Computed properties of Pt4AgPdGe2 (Cm)

This crystal was derived from Pt2PdGe (C2/m; itself a constructed crystal) by replacing 50% of the Pd by Ag in an ordered pattern.

How was it computed?
We optimised the atoms and lattice with plane-wave PBEsol in our DFT code, keeping the symmetry. For comparison we relaxed it with the hybrid HSE06 (our DFT code), the hybrid HSE12s+SOC (our DFT code) and the machine-learned potential PET-OMAD-S.

Computing times, on virtual CPUs of a shared AMD EPYC server
Method | k-points | One run
PBEsol (our DFT code) | 9×9×9 | 3.5 min on 1 CPU
OFR2 (VASP) | 9×9×9 | not given
r2SCAN (GPAW) | 9×9×9 | not given
HSE06 (our DFT code) | 7×7×7 | 83 s on 8 CPUs
HSE12s+SOC (our DFT code) | 7×7×7 | 8.9 min on 16 CPUs
PET-OMAD-S | n/a | under 1 s on 1 CPU
PBEsol+DMFT (w2dynamics) | 8×8×8 | not given
One run is the wall time to compute the 8-atom cell from scratch, at fixed geometry with those k-points, plus any analysis of its bands, orbitals and charges, which differs between methods. DMFT's k-points and times are for primitive cells, which can have fewer atoms, and one run covers its bands and all the iterations of its loop.

HSE06 tends to make a metal's bands too wide and its moments too large, so a GGA is often nearer to measurement. HSE12s+SOC tends to make a metal's bands too wide and its moments too large, so a GGA is often nearer to measurement. HSE12s is a refit of the screened hybrid HSE06, with more exact exchange of half the range. The density of states is a broadened average over interpolated bands, and can be 20% or more from the value at the Fermi level itself.

Where are the atoms?
The crystal is monoclinic (Cm). Its primitive cell in fractional coordinates:
a, b, c = 5.443, 5.443, 5.562 Å; α, β, γ = 118.21°, 118.21°, 91.19°
Ge 0.2458 0.2458 0.4794
Ge 0.7385 0.7385 0.519
Pd 0.3022 0.3022 0.9721
Ag 0.7109 0.7109 0.0312
Pt 0.8077 0.1989 0.9986
Pt 0.1989 0.8077 0.9986
Pt 0.7372 0.2588 0.5006
Pt 0.2588 0.7372 0.5006

What does the calculation predict?
Method | Formation energy (eV/atom) | Volume per atom (Å³) | Bulk modulus (GPa) | Density of states at E_F (states/eV per atom)
PBEsol | −0.290 | 15.19 | n/a | 0.39
HSE06 | −0.384 | 15.46 | n/a | 0.29
HSE12s+SOC | n/a | 15.38 | n/a | 0.29
PET-OMAD-S | −0.289 | 15.21 | 175 | n/a

It has no band gap in PBEsol. It has none in HSE06 or HSE12s+SOC either. Dynamical mean-field theory (PBEsol+DMFT in w2dynamics; U = 5.1 eV and J = 0.7 eV on Pd d) describes the paramagnet at 600 K. Such results depend on U and J. The paramagnet is a Fermi liquid. It has a mass enhancement of 1.0 and no large unscreened d moment.

What is known of its stability?
At 0 K, PET-OMAD-S finds no imaginary vibration in a supercell of 64 atoms.